Relaxed surfaces of FeAlGe (I4mm)

Miller indices refer to the conventional cell with roughly a = 3.2 Å, c = 7.9 Å. A slab's termination, or an adsorbate's site, needn't be the most stable one. Unless it was free, the lattice is the bulk crystal's, which may come from another functional.

A (110) slab (8 Al, 8 Fe and 8 Ge atoms), relaxed in RPBE:
24
Lattice="4.5367 0 0 0 7.9648 0 0 0 20.9451" pbc="T T F"
Ge 2.268 2.713 6.883
Ge 0 6.696 6.883
Al 0 1.309 7.142
Al 2.268 5.291 7.142
Fe 2.268 0.005 7.222
Fe 0 3.987 7.222
Al 2.268 1.355 9.308
Al 0 5.337 9.308
Ge 0 2.769 9.361
Fe 2.268 3.976 9.383
Ge 2.268 6.752 9.361
Fe 0 7.958 9.383
Al 0 1.355 11.637
Ge 2.268 2.769 11.584
Fe 0 3.976 11.562
Al 2.268 5.337 11.637
Ge 0 6.752 11.584
Fe 2.268 7.958 11.562
Fe 0 0.005 13.723
Fe 2.268 3.987 13.723
Al 2.268 1.309 13.803
Al 0 5.291 13.803
Ge 0 2.713 14.062
Ge 2.268 6.696 14.062

A (110) slab with H added as an adsorbate (16 Al, 16 Fe, 16 Ge and 1 H atoms, net moment 0.5 μB), relaxed in RPBE with the first 24 atoms held:
49
Lattice="-9.0734 0 0 -4.5367 -7.9648 0 0 0 20.9451" pbc="T T F"
Ge -11.342 -5.252 5.633
Ge -6.805 -5.252 5.633
Ge -9.073 -1.269 5.633
Ge -4.537 -1.269 5.633
Al -9.073 -6.656 5.892
Al -4.537 -6.656 5.892
Al -6.805 -2.674 5.892
Al -2.268 -2.674 5.892
Fe -11.342 -7.96 5.972
Fe -6.805 -7.96 5.972
Fe -9.073 -3.977 5.972
Fe -4.537 -3.977 5.972
Al -11.342 -6.61 8.058
Al -6.805 -6.61 8.058
Ge -9.073 -5.196 8.111
Ge -4.537 -5.196 8.111
Fe -11.342 -3.989 8.133
Fe -6.805 -3.989 8.133
Al -9.073 -2.628 8.058
Al -4.537 -2.628 8.058
Ge -6.805 -1.213 8.111
Ge -2.268 -1.213 8.111
Fe -9.073 -0.007 8.133
Fe -4.537 -0.007 8.133
Al -9.078 -6.629 10.35
Ge -11.345 -5.197 10.339
Ge -6.802 -5.194 10.328
Fe -9.087 -3.999 10.339
Fe -4.53 -3.993 10.346
Ge -9.08 -1.22 10.342
Ge -4.541 -1.222 10.337
Fe -6.814 -0.01 10.32
Fe -2.271 -0.002 10.293
Al -4.54 -6.617 10.398
Al -6.815 -2.63 10.392
Al -2.268 -2.628 10.391
Fe -9.087 -7.945 12.463
Al -6.774 -6.636 12.547
Fe -6.842 -3.969 12.489
Fe -2.258 -3.951 12.481
Fe -0.023 -0.018 12.492
Al -11.367 -6.647 12.563
Al -9.142 -2.692 12.608
Al -4.539 -2.663 12.577
Ge -9.056 -5.303 12.717
Ge -4.526 -5.226 12.832
Ge -6.828 -1.272 12.8
Ge -2.305 -1.214 12.77
H -10.643 -3.604 13.855

A (110) slab with S added as an adsorbate (16 Al, 16 Fe, 16 Ge and 1 S atoms, net moment 0.2 μB), relaxed in RPBE with the first 24 atoms held:
49
Lattice="-9.0734 0 0 -4.5367 -7.9648 0 0 0 20.9451" pbc="T T F"
Ge -11.342 -5.252 5.633
Ge -6.805 -5.252 5.633
Ge -9.073 -1.269 5.633
Ge -4.537 -1.269 5.633
Al -9.073 -6.656 5.892
Al -4.537 -6.656 5.892
Al -6.805 -2.674 5.892
Al -2.268 -2.674 5.892
Fe -11.342 -7.96 5.972
Fe -6.805 -7.96 5.972
Fe -9.073 -3.977 5.972
Fe -4.537 -3.977 5.972
Al -11.342 -6.61 8.058
Al -6.805 -6.61 8.058
Ge -9.073 -5.196 8.111
Ge -4.537 -5.196 8.111
Fe -11.342 -3.989 8.133
Fe -6.805 -3.989 8.133
Al -9.073 -2.628 8.058
Al -4.537 -2.628 8.058
Ge -6.805 -1.213 8.111
Ge -2.268 -1.213 8.111
Fe -9.073 -0.007 8.133
Fe -4.537 -0.007 8.133
Ge -11.32 -5.2 10.33
Fe -9.063 -3.968 10.304
Fe -4.521 -4.01 10.316
Al -2.277 -2.645 10.318
Ge -9.042 -1.23 10.326
Ge -4.526 -1.198 10.347
Fe -6.788 -0.015 10.324
Al -9.053 -6.612 10.413
Al -4.515 -6.621 10.383
Ge -6.793 -5.223 10.354
Al -6.773 -2.647 10.381
Fe -2.252 -0.012 10.425
Fe -8.978 -0.006 12.45
Fe -6.762 -3.995 12.48
Fe -2.243 -3.933 12.463
Al -4.517 -2.681 12.537
Fe -4.541 -0.009 12.526
Al -11.292 -6.639 12.557
Al -8.94 -2.671 12.566
Al -6.753 -6.597 12.718
Ge -9.056 -5.196 12.742
Ge -2.117 -1.366 12.715
Ge -4.479 -5.246 12.784
Ge -6.745 -1.256 12.804
S -7.621 -7.958 14.392

A (110) slab with Ge4 beyond the crystal's formula (20 Al, 20 Fe and 24 Ge atoms, net moment 0.4 μB), relaxed in r2SCAN:
64
Lattice="4.4749 0 0 0 15.6969 0 0 0 27.5647" pbc="T T F"
Ge 2.237 14.567 7.238
Ge 0 12.817 7.396
Ge 2.237 2.685 9.138
Ge 0 6.508 9.113
Ge 2.237 10.295 9.203
Al 2.237 12.828 9.213
Ge 0 14.634 9.209
Al 0 1.398 9.339
Fe 2.237 0.035 9.367
Fe 0 3.916 9.436
Al 2.237 5.182 9.376
Al 0 8.993 9.403
Fe 0 11.555 9.378
Fe 2.237 7.763 9.465
Al 0 12.998 11.441
Al 2.237 1.261 11.518
Al 0 5.189 11.531
Fe 2.237 11.69 11.533
Ge 2.237 14.408 11.504
Fe 0 15.599 11.537
Ge 0 2.674 11.601
Fe 2.237 3.851 11.581
Ge 2.237 6.556 11.599
Fe 0 7.736 11.605
Al 2.237 9.061 11.56
Ge 0 10.478 11.579
Al 0 1.182 13.782
Ge 2.237 2.621 13.782
Fe 0 3.835 13.782
Al 2.237 5.12 13.782
Ge 0 6.548 13.782
Fe 2.237 7.757 13.782
Al 0 9.052 13.782
Ge 2.237 10.503 13.782
Fe 0 11.698 13.782
Al 2.237 12.996 13.782
Ge 0 14.378 13.782
Fe 2.237 15.601 13.782
Al 2.237 1.261 16.047
Ge 0 2.674 15.964
Fe 2.237 3.851 15.984
Al 0 5.189 16.034
Ge 2.237 6.556 15.965
Fe 0 7.736 15.96
Al 2.237 9.061 16.004
Ge 0 10.478 15.985
Fe 2.237 11.69 16.032
Fe 0 15.599 16.028
Al 0 12.998 16.123
Ge 2.237 14.408 16.061
Fe 0 3.916 18.129
Fe 2.237 7.763 18.1
Fe 2.237 0.035 18.197
Al 0 1.398 18.226
Al 2.237 5.182 18.189
Al 0 8.993 18.161
Fe 0 11.555 18.186
Ge 2.237 2.685 18.427
Ge 2.237 10.295 18.362
Al 2.237 12.828 18.352
Ge 0 14.634 18.355
Ge 0 6.508 18.452
Ge 0 12.817 20.169
Ge 2.237 14.567 20.327

A (110) slab with Al4Fe2 beyond the crystal's formula (22 Al, 20 Fe and 18 Ge atoms, net moment 0.5 μB), relaxed in r2SCAN:
60
Lattice="7.8484 0 0 0 8.9498 0 0 0 23.0898" pbc="T T F"
Al 2.664 0 6.931
Ge 6.602 2.242 6.905
Ge 2.686 4.475 6.907
Ge 6.602 6.708 6.905
Al 5.216 0 7.078
Al 1.29 2.236 7.081
Al 5.226 4.475 7.145
Al 1.29 6.714 7.081
Fe 0.007 0 7.184
Fe 3.951 2.26 7.17
Fe 0.024 4.475 7.194
Fe 3.951 6.69 7.17
Al 1.309 0 9.293
Ge 6.628 0 9.331
Ge 2.726 2.214 9.317
Al 5.252 2.247 9.281
Fe 7.831 2.245 9.33
Al 1.343 4.475 9.281
Fe 3.909 4.475 9.338
Ge 2.726 6.736 9.317
Al 5.252 6.703 9.281
Fe 7.831 6.705 9.33
Fe 3.939 0 9.353
Ge 6.659 4.475 9.353
Ge 2.716 0 11.545
Al 5.212 0 11.545
Fe 7.847 0 11.545
Al 1.293 2.238 11.545
Fe 3.918 2.246 11.545
Ge 6.638 2.237 11.545
Fe 0.005 4.475 11.545
Ge 2.708 4.475 11.545
Al 5.205 4.475 11.545
Al 1.293 6.712 11.545
Fe 3.918 6.704 11.545
Ge 6.638 6.713 11.545
Fe 3.939 0 13.737
Ge 6.659 4.475 13.736
Al 1.309 0 13.797
Ge 6.628 0 13.759
Ge 2.726 2.214 13.773
Al 5.252 2.247 13.809
Fe 7.831 2.245 13.76
Al 1.343 4.475 13.809
Fe 3.909 4.475 13.752
Ge 2.726 6.736 13.773
Al 5.252 6.703 13.809
Fe 7.831 6.705 13.76
Fe 0.007 0 15.906
Fe 3.951 2.26 15.92
Fe 0.024 4.475 15.896
Al 5.226 4.475 15.944
Fe 3.951 6.69 15.92
Al 5.216 0 16.012
Al 1.29 2.236 16.009
Al 1.29 6.714 16.009
Al 2.664 0 16.159
Ge 6.602 2.242 16.185
Ge 2.686 4.475 16.183
Ge 6.602 6.708 16.185
